Relaxed crystal structures

MnVO2 (R-3m), relaxed in r2SCAN:
{"group": "R-3m", "cell": {"a": 3.091, "c": 14.873}, "sites": [["Mn", "3a", 0, 0, 0], ["V", "3b", 0, 0, 0.5], ["O", "6c", 0, 0, 0.2472]]}
